Relaxed point defects in YIr2Si2 (I4/mmm)

Each is one defect in a periodic cell, named by the atoms that it adds and removes. Nearby atoms may have rearranged, and its site needn't be the most stable one. Unless it was free, the lattice is the bulk crystal's, which may come from another functional.

One Y vacancy (Ir24Si24Y11), relaxed in r2SCAN:
59
Lattice="-6.0921 6.0921 -4.9679 -6.0921 -6.0921 -4.9679 -4.0614 -8.1228 9.9357" pbc="T T T"
Ir -12.185 -2.035 -7.418
Ir -10.15 0 -7.42
Si -8.085 -4.098 -6.195
Si -8.125 0 -6.189
Y -6.092 -2.042 -4.968
Y -6.092 2.042 -4.968
Y -10.124 -2.058 -4.946
Si -12.184 -4.067 -3.746
Si -8.081 -4.104 -3.749
Si -8.12 -0.001 -3.749
Ir -12.189 -6.092 -2.478
Ir -8.129 -6.095 -2.454
Ir -10.147 -4.061 -2.49
Ir -6.09 -4.057 -2.45
Ir -8.121 -2.037 -2.494
Ir -4.054 -2.037 -2.487
Ir -10.153 0.001 -2.482
Ir -6.089 0.001 -2.484
Ir -8.123 2.037 -2.494
Ir -4.055 2.036 -2.486
Si -14.257 -6.133 -1.216
Si -10.153 -6.093 -1.219
Si -6.089 -6.092 -1.211
Si -10.152 -2.033 -1.22
Si -6.085 -2.031 -1.221
Si -1.995 -1.994 -1.224
Si -6.086 2.034 -1.22
Y -12.198 -8.124 0.003
Y -8.132 -8.131 0.025
Y -12.211 -4.088 -0.022
Y -8.123 -4.061 0
Y -4.035 -4.034 0.022
Y -8.114 0.009 -0.025
Y -4.047 0.001 -0.003
Si -10.159 -10.157 1.22
Si -14.25 -6.129 1.224
Si -10.16 -6.092 1.221
Si -6.094 -6.089 1.22
Si -10.156 -2.03 1.211
Si -6.093 -2.029 1.219
Si -1.989 -1.99 1.216
Ir -12.191 -10.159 2.486
Ir -8.122 -10.16 2.494
Ir -10.156 -8.124 2.484
Ir -6.092 -8.124 2.482
Ir -12.191 -6.086 2.487
Ir -8.124 -6.086 2.494
Ir -10.156 -4.066 2.45
Ir -6.099 -4.061 2.49
Ir -8.117 -2.028 2.454
Ir -4.057 -2.031 2.478
Si -8.125 -8.122 3.749
Si -4.061 -4.056 3.746
Si -8.165 -4.019 3.749
Y -6.121 -6.065 4.946
Si -8.121 -8.123 6.189
Si -8.161 -4.025 6.195
Ir -6.095 -8.123 7.42
Ir -4.061 -6.088 7.418
